Relaxed point defects in NbPO5 (Pnma)

Each is one defect in a periodic cell, named by the atoms that it adds and removes. Nearby atoms may have rearranged, and its site needn't be the most stable one. Unless it was free, the lattice is the bulk crystal's, which may come from another functional.

Nb in place of one O atom (Nb17O79P16, charge +6, atomic moments summing to 0.9 μB), loosely relaxed in r2SCAN:
112
Lattice="10.6412 6.4098 0 10.6412 -6.4098 0 0 6.4098 -11.9642" pbc="T T T"
O 7.84 8.014 -11.958
O 8.187 4.732 -11.939
O 2.936 4.808 -11.871
O 8.249 11.165 -11.915
O 13.179 1.585 -11.801
O 10.135 1.62 -11.569
O 4.994 7.943 -11.471
O 15.529 7.942 -11.486
P 12.128 4.796 -11.355
O 10.281 8.018 -11.42
P 6.783 4.785 -11.342
P 17.5 4.782 -11.315
P 12.194 11.201 -11.273
Nb 11.68 1.623 -10.542
O 6.549 3.551 -10.468
O 11.938 3.545 -10.43
O 17.259 3.551 -10.431
O 1.293 6.049 -10.405
O 6.678 6.007 -10.425
O 11.948 6.007 -10.44
O 17.318 6.017 -10.425
Nb 17.124 7.989 -10.373
O 11.987 10.003 -10.358
Nb 6.667 7.981 -10.341
Nb 11.948 7.986 -10.305
O 8.289 1.7 -9.301
O 13.576 7.974 -9.254
O 8.116 8.004 -9.133
O 11.146 1.437 -8.666
O 5.598 1.561 -8.736
O 5.379 7.869 -8.709
O 10.886 8.075 -8.718
O 3.061 6.06 -8.154
O 9.592 -0.387 -7.729
Nb 9.155 1.723 -7.731
Nb 14.597 7.905 -7.685
O 4.019 3.659 -7.606
O 14.617 5.919 -7.56
O 9.359 6.018 -7.596
Nb 9.325 7.985 -7.65
O 19.778 3.593 -7.515
O 14.586 3.406 -7.369
O 9.353 3.584 -7.418
Nb 11.758 -0.141 -7.324
Nb 14.986 1.471 -7.238
P 3.714 5.022 -7.092
P 9.323 -1.572 -6.698
P 14.775 4.742 -6.579
P 9.467 4.894 -6.571
O 4.869 5.866 -6.563
O 7.678 1.513 -6.508
O 12.999 7.978 -6.489
O 13.004 1.345 -6.364
O 7.779 7.909 -6.312
O 10.767 -1.548 -6.089
O 13.152 -1.396 -6.098
O 10.675 1.285 -6.056
O 5.188 1.581 -6.07
O 16.159 4.755 -5.96
O 10.536 8.04 -5.983
O 10.819 4.9 -5.912
O 8.276 -1.281 -5.694
O 16.043 1.862 -5.722
O 8.309 4.951 -5.596
O 13.682 4.827 -5.523
P 6.55 1.645 -5.427
P 11.932 8.031 -5.402
P 11.945 1.551 -5.187
P 17.491 1.686 -5.146
O 6.72 2.981 -4.725
O 1.518 2.872 -4.549
O 12.036 2.861 -4.511
O 6.713 0.511 -4.431
O 12.108 6.853 -4.433
Nb 6.72 -1.48 -4.269
O 17.756 2.941 -4.346
Nb 12.096 4.905 -4.291
Nb 12.043 -1.641 -4.151
O 12.116 0.394 -4.229
O 17.463 0.454 -4.249
Nb 6.86 4.874 -4.152
O 5.165 4.795 -3.265
O 10.445 -1.665 -3.241
O 10.497 4.807 -3.185
O 15.803 4.819 -3.225
O 13.204 -1.682 -2.762
O 7.834 -1.426 -2.747
O 7.847 4.683 -2.678
O 13.136 4.79 -2.725
O 9.302 -3.604 -1.625
Nb 9.361 -1.594 -1.607
Nb 14.827 -1.622 -1.612
O 19.992 0.34 -1.567
Nb 9.55 4.752 -1.574
Nb 14.726 4.793 -1.634
O 3.976 0.372 -1.49
O 9.441 0.359 -1.451
O 14.694 0.35 -1.536
O 9.471 2.795 -1.488
O 14.73 2.815 -1.509
O 4.059 2.813 -1.435
P 9.047 -4.823 -0.77
P 3.914 1.572 -0.564
P 9.256 1.591 -0.572
P 14.48 1.579 -0.649
O 5.736 -1.557 -0.476
O 16.43 -1.601 -0.456
O 11.033 -1.678 -0.447
O 11.124 4.811 -0.412
O 13.087 1.602 -0.057
O 18.343 1.583 -0.11
O 13.513 -1.63 0.001

P in place of one O atom (Nb16O79P17, charge +1), loosely relaxed in r2SCAN:
112
Lattice="10.6412 6.4098 0 10.6412 -6.4098 0 0 6.4098 -11.9642" pbc="T T T"
O 8.181 4.773 -11.955
O 18.448 8.032 -11.951
O 8.169 11.205 -11.955
O 2.858 4.797 -11.937
O 13.508 4.771 -11.933
O 4.973 8.011 -11.595
O 10.28 8.009 -11.502
O 15.577 8.015 -11.474
O 10.248 1.6 -11.377
P 6.788 4.785 -11.359
P 17.413 4.799 -11.366
P 12.123 4.777 -11.316
P 12.107 11.176 -11.341
O 17.24 3.578 -10.456
O 6.623 6.026 -10.476
O 17.232 6.028 -10.461
Nb 12.05 1.552 -10.367
O 11.952 3.546 -10.411
O 6.596 3.576 -10.429
O 1.256 6 -10.445
O 11.94 6.002 -10.412
Nb 6.635 8.005 -10.382
O 11.93 9.97 -10.418
Nb 6.557 1.594 -10.298
Nb 11.905 7.985 -10.286
O 13.551 1.502 -9.316
O 8.255 1.584 -9.226
O 8.163 8.004 -9.224
O 13.519 8.01 -9.209
O 5.464 7.979 -8.87
O 5.556 1.578 -8.699
O 10.832 7.986 -8.729
O 11.142 1.611 -8.319
Nb 9.236 7.981 -7.652
Nb 9.101 1.563 -7.588
Nb 14.689 1.607 -7.633
O 9.228 5.99 -7.554
Nb 14.552 8.029 -7.64
O 9.247 -0.412 -7.549
O 4 3.62 -7.537
O 14.821 3.593 -7.496
O 19.874 3.551 -7.501
O 14.518 6.041 -7.454
O 9.285 3.535 -7.437
O 3.788 6.079 -7.362
P 12.214 2.383 -7.259
P 9.439 -1.625 -6.618
P 4.116 4.797 -6.562
P 9.425 4.816 -6.59
P 14.8 4.82 -6.571
O 7.464 1.58 -6.531
O 12.913 8.122 -6.461
O 7.581 7.97 -6.447
O 10.84 -1.627 -6.043
O 5.52 4.88 -6.005
O 10.8 4.888 -5.963
O 10.456 7.959 -5.973
O 5.071 1.591 -5.891
O 15.77 1.567 -5.927
O 16.169 4.937 -5.938
O 10.022 1.441 -5.652
O 8.382 -1.59 -5.526
O 3.075 4.653 -5.467
O 13.689 4.663 -5.535
O 8.341 4.836 -5.529
P 11.505 1.646 -5.353
P 11.85 8.028 -5.369
P 6.481 1.604 -5.344
P 17.186 1.597 -5.336
O 12.101 0.388 -4.68
O 6.731 2.847 -4.496
O 17.356 2.849 -4.482
O 12.129 6.792 -4.502
O 6.765 0.413 -4.431
O 17.368 0.406 -4.399
O 1.317 2.823 -4.429
O 11.843 2.809 -4.4
Nb 6.769 -1.578 -4.292
Nb 12.044 -1.595 -4.347
Nb 6.735 4.825 -4.293
Nb 12.041 4.818 -4.31
O 10.467 -1.56 -3.239
O 5.126 4.795 -3.241
O 15.802 4.811 -3.216
O 10.461 4.903 -3.218
O 13.101 -1.529 -2.766
O 13.123 4.754 -2.763
O 7.827 -1.627 -2.736
O 7.804 4.806 -2.744
Nb 9.431 -1.624 -1.65
Nb 14.691 -1.601 -1.685
Nb 14.716 4.781 -1.677
O 4.024 0.361 -1.575
O 4.008 2.816 -1.59
O 9.425 2.821 -1.553
Nb 9.405 4.818 -1.65
O 9.447 -3.6 -1.462
O 9.416 0.363 -1.521
O 14.714 0.371 -1.502
O 14.707 2.806 -1.515
O 20.059 0.378 -1.437
P 3.89 1.592 -0.686
P 9.237 1.603 -0.648
P 14.512 1.593 -0.605
P 9.222 -4.806 -0.537
O 5.708 -1.623 -0.465
O 16.343 -1.625 -0.48
O 11.038 4.752 -0.457
O 11.048 -1.621 -0.43
O 13.121 -4.823 -0.065
O 7.828 1.617 -0.067
O 13.12 1.587 -0.01

P in place of one O atom (Nb16O79P17, charge +3), loosely relaxed in r2SCAN:
112
Lattice="10.6412 6.4098 0 10.6412 -6.4098 0 0 6.4098 -11.9642" pbc="T T T"
O 13.097 8.046 -11.961
O 2.846 4.798 -11.915
O 13.489 4.795 -11.895
O 13.238 1.659 -11.734
O 5.062 7.972 -11.59
O 10.257 1.645 -11.511
O 10.291 8.038 -11.503
O 15.555 7.975 -11.478
P 6.77 4.797 -11.396
P 17.447 4.818 -11.395
P 12.099 4.838 -11.309
P 12.096 11.22 -11.329
O 6.567 3.567 -10.502
O 17.307 3.564 -10.513
O 6.661 6.028 -10.479
O 17.263 6.024 -10.46
O 1.266 6.088 -10.463
Nb 6.79 8.002 -10.476
Nb 11.815 1.652 -10.433
O 11.91 3.592 -10.373
O 11.909 6.051 -10.403
O 11.885 10.034 -10.388
Nb 11.903 8.044 -10.276
Nb 17.169 8.002 -10.317
O 8.214 1.614 -9.258
O 8.178 8.009 -9.231
O 13.507 8.052 -9.209
O 5.53 8.025 -8.842
O 5.546 1.628 -8.713
O 10.825 8.023 -8.713
O 13.171 1.416 -8.639
O 10.875 1.416 -8.533
P 12.055 0.586 -7.73
Nb 8.955 1.596 -7.566
Nb 14.919 1.658 -7.592
O 14.657 6.045 -7.557
Nb 9.266 8.005 -7.61
Nb 14.552 8.05 -7.65
O 9.136 -0.382 -7.456
O 3.964 3.644 -7.522
O 9.193 3.559 -7.508
O 19.845 3.573 -7.479
O 9.198 6.021 -7.52
O 14.542 3.571 -7.435
O 3.89 6.133 -7.289
P 9.385 -1.618 -6.566
P 9.396 4.801 -6.613
P 14.807 4.864 -6.6
O 7.388 1.623 -6.46
P 4.136 4.799 -6.531
O 12.912 7.997 -6.455
O 18.253 1.609 -6.394
O 10.79 -1.616 -5.998
O 5.544 4.831 -5.984
O 10.802 4.814 -6.046
O 16.199 4.784 -6.016
O 10.454 7.968 -5.968
O 4.992 1.637 -5.857
O 10.208 1.586 -5.865
O 15.825 1.654 -5.864
P 11.704 1.511 -5.58
O 8.347 -1.621 -5.459
O 8.346 4.791 -5.513
O 13.742 4.955 -5.524
O 3.079 4.68 -5.449
P 11.853 7.978 -5.36
P 6.383 1.62 -5.279
P 17.255 1.621 -5.257
O 12.237 2.791 -4.939
O 12.08 0.36 -4.644
O 1.36 2.79 -4.45
O 12.02 6.749 -4.459
O 6.654 0.393 -4.429
O 17.383 0.39 -4.38
O 6.673 2.829 -4.407
O 17.399 2.834 -4.358
Nb 12.075 4.767 -4.415
Nb 6.723 -1.586 -4.263
Nb 12.046 -1.641 -4.32
Nb 6.734 4.811 -4.276
O 10.494 4.706 -3.29
O 10.448 -1.602 -3.248
O 15.762 -1.599 -3.213
O 15.747 4.832 -3.226
O 13.1 4.671 -2.812
O 13.083 -1.574 -2.74
O 7.79 -1.546 -2.714
O 7.823 4.806 -2.744
Nb 9.41 -1.602 -1.673
Nb 14.687 -1.583 -1.664
Nb 9.45 4.801 -1.713
Nb 14.658 4.786 -1.682
O 9.398 -3.594 -1.56
O 9.505 0.377 -1.562
O 9.472 2.823 -1.583
O 3.881 0.379 -1.508
O 14.649 0.381 -1.505
O 20.089 0.383 -1.545
O 3.972 2.826 -1.502
O 14.712 2.823 -1.496
P 9.159 -4.81 -0.685
P 9.313 1.605 -0.692
P 3.921 1.601 -0.609
P 14.484 1.604 -0.603
O 5.684 -1.551 -0.494
O 16.342 -1.598 -0.479
O 11.036 4.824 -0.454
O 11.02 -1.639 -0.41
O 7.877 1.587 -0.138
O 8.168 -1.629 -0.027
O 18.445 1.581 -0.046
O 8.191 4.824 -0.047

P in place of one O atom (Nb16O79P17, charge +5), loosely relaxed in r2SCAN:
112
Lattice="10.6412 6.4098 0 10.6412 -6.4098 0 0 6.4098 -11.9642" pbc="T T T"
O 7.839 1.658 -11.874
O 8.256 4.784 -11.878
O 13.495 4.911 -11.923
O 3.054 5.073 -11.904
O 8.093 11.187 -11.904
O 4.97 8.087 -11.574
O 10.332 1.678 -11.481
O 10.242 8.068 -11.457
O 15.568 8.124 -11.437
P 6.877 4.785 -11.277
P 12.087 4.849 -11.326
P 17.312 4.765 -11.274
P 12.312 11.332 -11.295
O 12.039 10.055 -10.561
O 11.999 3.587 -10.458
O 6.597 6.049 -10.48
O 17.139 6.043 -10.472
O 6.631 3.602 -10.352
O 11.851 6.044 -10.398
O 1.31 6.126 -10.449
O 17.236 3.58 -10.324
Nb 11.876 8.024 -10.276
Nb 6.593 1.612 -10.235
Nb 6.729 8.004 -10.181
Nb 11.755 1.682 -10.063
O 13.505 1.63 -9.293
O 13.5 8.018 -9.25
O 8.264 7.959 -9.175
O 8.185 1.557 -9.126
O 5.507 7.946 -8.758
O 5.537 1.594 -8.678
O 10.86 8.13 -8.684
O 10.817 1.705 -8.545
Nb 14.544 1.628 -7.69
Nb 14.535 8.051 -7.672
O 3.925 3.628 -7.61
O 14.636 3.62 -7.61
O 9.306 -0.388 -7.484
Nb 9.086 1.572 -7.48
O 9.401 6.016 -7.48
O 3.816 6.073 -7.485
O 14.516 6.062 -7.47
Nb 9.317 8.018 -7.53
O 9.143 3.57 -7.395
O 19.815 3.57 -7.395
P 4.028 4.81 -6.66
P 14.836 4.807 -6.682
P 9.452 -1.594 -6.556
P 9.342 4.816 -6.556
O 12.89 1.725 -6.463
O 12.895 8.16 -6.495
O 7.617 7.887 -6.444
O 7.51 1.494 -6.349
O 5.447 4.834 -6.062
O 10.847 -1.658 -5.972
O 15.778 1.685 -6.035
O 16.186 4.839 -6.024
O 5.039 1.635 -5.926
O 10.427 1.611 -5.887
O 10.478 8.014 -5.881
O 10.733 4.721 -5.838
O 13.731 4.668 -5.565
O 8.4 -1.473 -5.451
O 3.02 4.717 -5.531
O 8.279 4.939 -5.497
P 11.85 1.592 -5.362
P 17.153 1.614 -5.401
P 11.91 8.049 -5.352
P 6.4 1.588 -5.279
O 12.19 6.737 -4.593
O 12.096 0.358 -4.502
O 17.426 2.849 -4.534
O 6.647 2.858 -4.462
Nb 12.141 4.748 -4.542
O 17.198 0.407 -4.45
O 1.423 2.792 -4.361
O 12.023 2.817 -4.398
Nb 6.535 4.848 -4.427
Nb 6.791 -1.599 -4.32
Nb 12.044 -1.621 -4.312
O 6.555 0.387 -4.344
O 15.716 4.639 -3.27
O 10.451 -1.586 -3.227
O 5.132 4.796 -3.18
O 10.749 5.207 -2.913
O 7.807 4.811 -2.82
O 7.76 -1.584 -2.714
O 13.114 -1.522 -2.712
O 13.059 5.031 -2.611
P 11.85 5.917 -1.945
O 4.403 0.397 -1.752
Nb 9.408 -1.594 -1.657
Nb 4.304 -1.714 -1.622
Nb 14.64 -1.462 -1.619
O 3.865 2.814 -1.622
Nb 9.099 4.797 -1.604
O 9.373 -3.588 -1.52
O 9.387 0.396 -1.485
O 14.819 0.446 -1.487
O 14.584 2.836 -1.47
O 9.414 2.871 -1.499
O 19.989 0.352 -1.375
P 4.453 1.639 -0.968
P 9.207 -4.761 -0.555
P 9.194 1.622 -0.597
O 11.345 4.948 -0.627
O 5.832 -1.697 -0.471
O 11.042 -1.607 -0.458
P 14.498 1.61 -0.526
O 16.286 -1.765 -0.424
O 13.094 1.501 -0.008
O 7.784 1.671 -0.033

P in place of one O atom (Nb16O79P17, charge -1), loosely relaxed in r2SCAN:
112
Lattice="10.6412 6.4098 0 10.6412 -6.4098 0 0 6.4098 -11.9642" pbc="T T T"
O 8.174 4.811 -11.906
O 8.173 11.199 -11.909
O 4.837 8.002 -11.491
O 10.217 7.998 -11.468
O 15.533 8.004 -11.476
O 10.076 1.592 -11.34
P 6.772 4.781 -11.33
P 12.119 4.763 -11.324
P 17.413 4.826 -11.333
P 12.118 11.254 -11.325
Nb 11.987 1.598 -10.478
O 17.164 3.579 -10.474
O 6.533 6.028 -10.47
O 11.979 6.044 -10.485
O 11.965 9.969 -10.495
O 6.594 3.59 -10.389
O 17.246 6.019 -10.391
Nb 6.568 1.599 -10.261
O 11.906 3.634 -10.33
O 1.273 5.969 -10.324
Nb 6.516 8.009 -10.325
Nb 11.908 8.008 -10.309
O 13.515 1.6 -9.295
O 8.138 8.011 -9.252
O 8.13 1.599 -9.215
O 13.476 8.011 -9.205
O 10.787 1.598 -8.761
O 5.471 1.599 -8.711
O 16.126 1.601 -8.741
O 10.816 8.01 -8.745
Nb 9.318 1.598 -7.691
Nb 14.515 1.599 -7.675
Nb 9.211 8.009 -7.696
Nb 14.545 8.01 -7.632
O 9.262 -0.395 -7.508
O 3.902 3.589 -7.497
O 9.254 3.591 -7.505
O 14.544 3.578 -7.506
O 19.884 3.577 -7.505
O 3.913 6.032 -7.507
O 9.253 6.03 -7.509
O 14.556 6.02 -7.496
P 9.442 -1.607 -6.605
P 4.112 4.811 -6.597
P 9.442 4.804 -6.606
P 14.755 4.797 -6.596
O 12.891 1.593 -6.459
O 7.561 8.003 -6.504
O 12.874 8.004 -6.458
O 7.575 1.592 -6.449
O 10.831 -1.616 -5.994
O 15.75 1.604 -5.978
O 5.511 4.804 -6.018
O 10.832 4.808 -5.995
O 16.154 4.792 -6.017
O 10.41 8.012 -5.959
O 5.103 1.602 -5.939
O 10.439 1.601 -5.926
O 8.378 -1.607 -5.512
O 13.691 -1.594 -5.505
O 8.378 4.813 -5.513
O 13.692 4.802 -5.505
P 6.521 1.597 -5.377
P 11.839 1.599 -5.352
P 17.154 1.597 -5.402
P 11.804 8.009 -5.377
O 6.679 0.37 -4.453
O 17.361 0.378 -4.497
O 1.372 2.818 -4.469
O 6.691 2.823 -4.455
O 12.048 2.824 -4.452
O 17.372 2.813 -4.495
O 12.004 6.788 -4.469
O 12.038 0.376 -4.447
Nb 6.747 -1.61 -4.314
Nb 12.051 -1.615 -4.299
Nb 6.747 4.803 -4.316
Nb 12.051 4.813 -4.3
O 15.774 -1.518 -3.264
O 15.773 4.705 -3.264
O 10.459 -1.611 -3.203
O 10.46 4.808 -3.204
O 13.128 -1.666 -2.749
O 7.8 -1.614 -2.743
O 7.8 4.806 -2.745
O 13.128 4.862 -2.749
Nb 14.748 -1.597 -1.687
Nb 14.748 4.792 -1.685
Nb 9.397 -1.616 -1.635
O 4.371 0.354 -1.626
O 4.373 2.835 -1.618
Nb 9.397 4.813 -1.636
O 9.358 -3.591 -1.456
O 9.364 0.374 -1.508
O 14.669 0.382 -1.53
O 19.986 0.381 -1.461
O 9.379 2.824 -1.501
O 14.673 2.814 -1.526
P 12.503 -4.81 -0.831
P 3.959 1.592 -0.791
P 9.169 1.598 -0.604
P 14.49 1.597 -0.614
P 9.119 -4.81 -0.547
O 5.73 -1.707 -0.468
O 16.372 -1.499 -0.47
O 11.026 -1.62 -0.432
O 11.025 4.834 -0.434
O 13.081 1.596 -0.058
O 18.318 1.605 -0.065
O 13.5 -1.693 -0.009
O 2.859 -1.525 -0.008
O 7.757 1.602 -0.041

P in place of one O atom (Nb16O79P17, charge +2, atomic moments summing to 0.6 μB), loosely relaxed in r2SCAN:
112
Lattice="10.6412 6.4098 0 10.6412 -6.4098 0 0 6.4098 -11.9642" pbc="T T T"
O 2.853 4.809 -11.943
O 13.503 4.786 -11.934
O 18.47 8.044 -11.918
O 4.977 8.014 -11.538
O 10.303 8.025 -11.531
O 15.58 8.013 -11.487
O 10.279 1.615 -11.369
P 6.796 4.771 -11.366
P 17.426 4.805 -11.371
P 12.117 4.804 -11.322
P 12.108 11.201 -11.334
O 17.265 3.572 -10.471
O 6.654 6.033 -10.51
O 17.244 6.028 -10.461
Nb 6.737 8.006 -10.451
Nb 12.072 1.588 -10.391
O 6.597 3.578 -10.418
O 11.949 3.564 -10.413
O 1.292 6.037 -10.43
O 11.934 6.018 -10.407
O 11.926 9.996 -10.411
Nb 6.539 1.594 -10.303
Nb 11.912 8.007 -10.288
O 13.587 1.587 -9.309
O 8.224 8.001 -9.274
O 8.243 1.576 -9.209
O 13.532 8.023 -9.231
O 5.631 7.93 -8.815
O 5.552 1.572 -8.694
O 10.847 8.001 -8.722
O 11.147 1.627 -8.21
Nb 14.819 1.628 -7.737
Nb 9.252 7.98 -7.652
O 14.789 3.605 -7.581
Nb 14.544 8.041 -7.649
O 9.276 -0.395 -7.524
Nb 8.997 1.559 -7.546
O 3.991 3.631 -7.532
O 19.869 3.554 -7.497
O 9.259 5.988 -7.547
O 9.215 3.523 -7.442
O 3.85 6.103 -7.428
O 14.485 6.051 -7.426
P 12.24 2.051 -7.102
P 9.44 -1.627 -6.607
P 4.116 4.833 -6.588
P 9.431 4.798 -6.596
P 14.77 4.796 -6.594
O 7.369 1.541 -6.546
O 7.581 7.967 -6.476
O 12.876 8.149 -6.521
O 10.838 -1.646 -6.027
O 15.775 1.614 -5.957
O 10.835 4.772 -6.028
O 5.509 4.889 -5.998
O 10.44 7.957 -5.963
O 5.004 1.613 -5.857
O 16.133 4.893 -5.945
O 13.652 4.565 -5.578
O 8.369 -1.568 -5.53
O 9.866 1.493 -5.539
O 3.041 4.75 -5.509
O 8.374 4.856 -5.509
P 17.19 1.609 -5.359
P 11.854 8.015 -5.404
P 6.415 1.606 -5.322
P 11.331 1.611 -5.179
O 12.159 6.761 -4.579
O 11.941 0.37 -4.54
O 6.727 2.855 -4.513
O 17.383 2.851 -4.496
O 6.707 0.413 -4.423
O 17.352 0.412 -4.427
O 1.354 2.785 -4.437
Nb 6.755 -1.582 -4.297
Nb 12.046 -1.649 -4.327
O 11.746 2.798 -4.313
Nb 6.736 4.838 -4.303
Nb 12.042 4.812 -4.311
O 10.458 -1.642 -3.243
O 5.135 4.798 -3.234
O 15.796 4.799 -3.213
O 10.46 4.967 -3.241
O 13.109 -1.573 -2.766
O 13.13 4.766 -2.782
O 7.82 -1.61 -2.745
O 7.809 4.821 -2.75
Nb 9.425 -1.628 -1.659
Nb 14.704 -1.596 -1.678
Nb 9.41 4.839 -1.664
Nb 14.724 4.778 -1.671
O 9.453 0.37 -1.564
O 4.041 2.817 -1.558
O 9.469 2.836 -1.597
O 9.456 -3.599 -1.455
O 4.053 0.364 -1.545
O 14.706 0.374 -1.514
O 14.698 2.807 -1.522
O 20.063 0.389 -1.419
P 3.926 1.595 -0.661
P 9.291 1.614 -0.7
P 14.506 1.593 -0.615
P 9.234 -4.795 -0.523
O 5.709 -1.649 -0.465
O 16.347 -1.612 -0.476
O 11.041 -1.605 -0.43
O 11.032 4.793 -0.442
O 7.867 1.628 -0.121
O 13.139 -4.815 -0.048
O 8.185 -1.658 -0.005
O 13.119 1.593 -0.013
O 8.177 4.794 -0.006

P in place of one O atom (Nb16O79P17, charge +4, atomic moments summing to 0.6 μB), loosely relaxed in r2SCAN:
112
Lattice="10.6412 6.4098 0 10.6412 -6.4098 0 0 6.4098 -11.9642" pbc="T T T"
O 2.849 4.799 -11.928
O 13.494 4.78 -11.897
O 13.234 1.644 -11.779
O 10.262 1.621 -11.551
O 5.052 7.96 -11.581
O 10.284 8.034 -11.493
O 15.536 7.959 -11.49
P 6.773 4.791 -11.4
P 17.449 4.812 -11.396
P 12.104 4.831 -11.316
P 12.104 11.214 -11.329
Nb 11.819 1.639 -10.508
O 6.559 3.557 -10.515
O 17.302 3.554 -10.522
O 6.669 6.021 -10.483
O 17.26 6.019 -10.462
Nb 6.802 7.994 -10.49
O 11.912 3.57 -10.388
O 11.912 6.039 -10.407
O 1.294 6.082 -10.444
O 11.893 10.027 -10.391
Nb 11.903 8.034 -10.283
Nb 17.136 7.995 -10.343
O 8.196 1.613 -9.262
O 8.19 8.014 -9.243
O 13.513 8.048 -9.219
O 5.56 7.99 -8.825
O 5.543 1.634 -8.722
O 10.84 8.016 -8.709
O 13.163 1.485 -8.595
O 10.852 1.421 -8.521
P 12.054 0.831 -7.679
Nb 14.551 8.055 -7.657
Nb 8.889 1.599 -7.576
O 14.663 6.047 -7.56
Nb 9.275 8.006 -7.623
O 9.121 -0.366 -7.457
Nb 14.985 1.658 -7.546
O 9.214 3.544 -7.505
O 19.881 3.579 -7.473
O 3.955 3.652 -7.512
O 9.207 6.016 -7.527
O 14.575 3.562 -7.437
O 3.82 6.15 -7.281
P 9.408 -1.601 -6.57
P 9.4 4.799 -6.616
P 14.817 4.867 -6.604
O 7.344 1.642 -6.469
P 4.115 4.815 -6.525
O 12.901 7.993 -6.47
O 7.638 8.023 -6.389
O 10.831 -1.547 -6.037
O 10.803 4.812 -6.037
O 16.207 4.788 -6.015
O 5.524 4.877 -5.984
O 10.446 7.952 -5.964
O 4.958 1.634 -5.846
O 10.14 1.579 -5.771
O 15.869 1.635 -5.84
O 8.382 -1.617 -5.451
O 8.337 4.78 -5.53
O 13.739 4.937 -5.538
P 11.588 1.515 -5.394
O 3.062 4.692 -5.439
P 11.847 7.971 -5.38
P 6.348 1.625 -5.272
P 17.31 1.621 -5.232
O 12.245 2.785 -4.949
O 12.063 0.366 -4.561
O 1.35 2.776 -4.457
O 12.033 6.758 -4.455
O 6.65 0.399 -4.434
O 17.436 0.393 -4.358
O 6.644 2.835 -4.41
Nb 12.078 4.807 -4.406
Nb 12.041 -1.688 -4.294
Nb 6.74 -1.575 -4.27
O 17.436 2.841 -4.348
Nb 6.738 4.813 -4.281
O 10.431 -1.617 -3.263
O 10.501 4.695 -3.29
O 15.761 -1.582 -3.218
O 15.758 4.817 -3.237
O 13.106 4.673 -2.819
O 13.076 -1.607 -2.73
O 7.789 -1.522 -2.709
O 7.825 4.78 -2.75
Nb 9.405 -1.604 -1.669
Nb 14.703 -1.587 -1.664
Nb 9.449 4.789 -1.713
Nb 14.678 4.777 -1.693
O 9.381 -3.599 -1.578
O 9.524 0.37 -1.56
O 20.068 0.374 -1.575
O 9.485 2.816 -1.581
O 3.903 0.371 -1.529
O 14.632 0.374 -1.519
O 3.997 2.819 -1.515
O 14.71 2.815 -1.505
P 9.14 -4.82 -0.717
P 9.321 1.598 -0.693
P 3.945 1.591 -0.635
P 14.465 1.596 -0.621
O 5.692 -1.554 -0.503
O 16.344 -1.595 -0.482
O 11.024 -1.655 -0.416
O 11.031 4.842 -0.441
O 7.878 1.577 -0.151
O 8.174 -1.64 -0.026
O 13.081 1.633 -0.012
O 18.442 1.57 -0.048
O 8.191 4.818 -0.049
